Relaxed surfaces of Hg4BeSe5 (I-4)

Miller indices refer to the conventional cell with roughly a = 9.3 Å, c = 5.9 Å. A slab's termination, or an adsorbate's site, needn't be the most stable one. Unless it was free, the lattice is the bulk crystal's, which may come from another functional.

A (100) slab (3 Be, 12 Hg and 15 Se atoms), relaxed in r2SCAN:
30
Lattice="5.9867 0 0 0 9.3954 0 0 0 28.9409" pbc="T T F"
Se 4.931 8.461 8.06
Hg 2.996 0.559 8.238
Se 1.053 1.863 8.97
Hg 3.31 6.736 9.44
Se 4.63 4.545 9.477
Be 0.019 0.035 9.812
Hg 2.916 2.915 10.654
Se 1.241 7.691 10.662
Se 4.651 0.84 11.45
Hg 5.812 5.466 11.641
Hg 3.001 8.492 12.563
Se 1.686 3.917 12.793
Hg 5.938 2.003 13.489
Se 4.262 6.356 13.648
Se 1.425 0 14.47
Be 2.975 4.698 14.47
Se 4.262 3.04 15.293
Hg 5.938 7.392 15.452
Se 1.686 5.479 16.148
Hg 3.001 0.904 16.378
Hg 5.812 3.929 17.3
Se 4.651 8.556 17.491
Se 1.241 1.705 18.279
Hg 2.916 6.48 18.287
Be 0.019 9.36 19.129
Hg 3.31 2.659 19.501
Se 4.63 4.851 19.464
Se 1.053 7.532 19.971
Hg 2.996 8.837 20.703
Se 4.931 0.934 20.881

A (210) slab (5 Be, 20 Hg and 25 Se atoms), relaxed in r2SCAN:
50
Lattice="5.9867 0 0 0 21.0088 0 0 0 23.0159" pbc="T T F"
Se 4.462 0.025 6.991
Se 4.586 16.736 6.993
Se 4.227 8.681 7.099
Se 4.356 12.167 7.193
Se 4.792 4.237 7.434
Hg 3.42 14.532 7.683
Hg 3.352 6.346 7.832
Hg 3.304 18.841 7.8
Hg 3.266 2.161 7.873
Be 3.27 10.444 7.922
Hg 5.904 8.386 9.114
Se 1.639 10.428 9.313
Hg 5.892 12.488 9.331
Se 1.366 14.712 9.347
Hg 5.791 21.005 9.275
Se 1.176 2.322 9.418
Be 5.886 4.195 9.36
Se 1.209 6.059 9.388
Hg 5.748 16.891 9.386
Se 1.512 18.945 9.681
Se 4.637 4.16 11.273
Hg 2.988 6.295 11.36
Hg 2.891 2.135 11.501
Se 4.57 8.404 11.508
Hg 2.891 14.672 11.515
Se 4.166 17.061 11.545
Be 2.836 18.908 11.508
Se 4.166 20.755 11.471
Hg 2.988 10.512 11.656
Se 4.637 12.647 11.743
Se 1.512 18.871 13.335
Se 1.209 10.748 13.628
Se 1.176 14.485 13.598
Hg 5.748 20.925 13.63
Se 1.366 2.095 13.669
Hg 5.892 4.319 13.685
Se 1.639 6.379 13.703
Be 5.886 12.612 13.656
Hg 5.791 16.811 13.741
Hg 5.904 8.421 13.902
Be 3.27 6.363 15.094
Hg 3.266 14.646 15.143
Hg 3.352 10.461 15.183
Hg 3.304 18.974 15.216
Hg 3.42 2.275 15.333
Se 4.792 12.57 15.582
Se 4.356 4.64 15.823
Se 4.227 8.126 15.917
Se 4.586 0.071 16.023
Se 4.462 16.782 16.025

A (132) slab (5 Be, 20 Hg and 25 Se atoms), relaxed in r2SCAN with the first 10 atoms held:
50
Lattice="7.2868 0 0 -2.3682 17.1964 0 0 0 23.1372" pbc="T T F"
Se 4.978 4.099 11.287
Se 2.414 0.834 11.544
Hg 2.351 3.495 11.502
Hg 0.105 10.333 11.477
Be 2.459 13.731 11.544
Se 4.578 14.498 11.476
Hg 4.926 6.757 11.569
Se 2.519 11.478 11.564
Hg 4.823 17.144 11.628
Se 0.13 7.654 11.85
Se 2.495 0.698 6.959
Se 2.09 10.936 7.142
Se 4.897 14.525 7.054
Se 0.177 8.045 7.197
Se 5.118 4.029 7.462
Hg 5.434 6.565 7.766
Hg 2.707 13.365 7.817
Hg -2.186 17.012 7.817
Hg 2.698 3.138 7.86
Be 0.247 10.091 7.912
Se -1.154 11.039 9.24
Hg 3.502 10.308 9.308
Hg -1.194 13.763 9.288
Hg 1.191 17.188 9.252
Be 6.048 3.397 9.378
Se 0.873 4.235 9.374
Hg 1.107 6.937 9.446
Se 3.662 7.673 9.433
Se 6.013 1.136 9.501
Se 1.327 14.535 9.747
Se 1.367 14.437 13.38
Se 1.212 4.609 13.62
Se 3.33 7.671 13.594
Hg 6.021 3.539 13.714
Be 1.208 6.867 13.716
Se -1.223 11.179 13.66
Hg -1.261 13.857 13.679
Hg 1.212 17.056 13.804
Se 6.105 0.811 13.91
Hg 3.538 10.349 13.85
Hg 5.13 6.637 15.17
Be -2.124 17.002 15.156
Hg 2.641 3.111 15.296
Hg 0.454 10.026 15.296
Hg 2.948 13.593 15.333
Se 0.265 7.458 15.638
Se 2.11 0.648 15.869
Se 5.082 14.969 15.893
Se 4.892 4.172 16.016
Se 2.597 11.173 16.197

A (110) slab (4 Be, 16 Hg and 20 Se atoms), relaxed in r2SCAN with the first 14 atoms held:
40
Lattice="7.2868 0 0 2.3682 10.9165 0 0 0 27.4271" pbc="T T F"
Hg 3.697 1.679 11.63
Hg 8.524 7.137 11.63
Se 6.187 0.893 12.145
Se 3.728 6.351 12.145
Hg 7.191 3.227 12.975
Hg 4.732 8.685 12.975
Se 2.414 2.729 13.714
Se 7.241 8.187 13.714
Hg 3.703 4.938 14.452
Hg 8.531 10.397 14.452
Se 6.117 4.144 15.282
Se 3.658 9.603 15.282
Hg 2.351 1.072 15.797
Hg 7.178 6.531 15.797
Se 3.327 0.151 6.751
Hg 5.222 1.197 7.902
Se 4.998 6.635 8.44
Hg 5.709 9.205 8.44
Se 0.317 1.295 8.613
Hg 2.882 7.821 8.824
Hg 1.286 3.48 9.645
Se 3.87 3.514 9.65
Se 8.374 9.166 9.817
Be 0.107 0.039 10.442
Be 4.798 5.418 10.374
Se 4.58 10.382 10.944
Se 6.952 5.038 11.007
Se 4.991 0.791 16.446
Se 2.521 6.237 16.461
Be 6.059 2.68 17.015
Be 3.609 8.199 17.012
Se 5.814 8.039 17.623
Se 0.804 2.075 17.781
Hg 2.576 3.906 17.849
Hg 5.509 5.782 18.541
Se 4.961 3.425 18.905
Se 2.533 8.772 18.899
Hg 7.812 10.413 18.884
Hg 4.342 10.276 19.721
Se 3.916 0.505 20.64
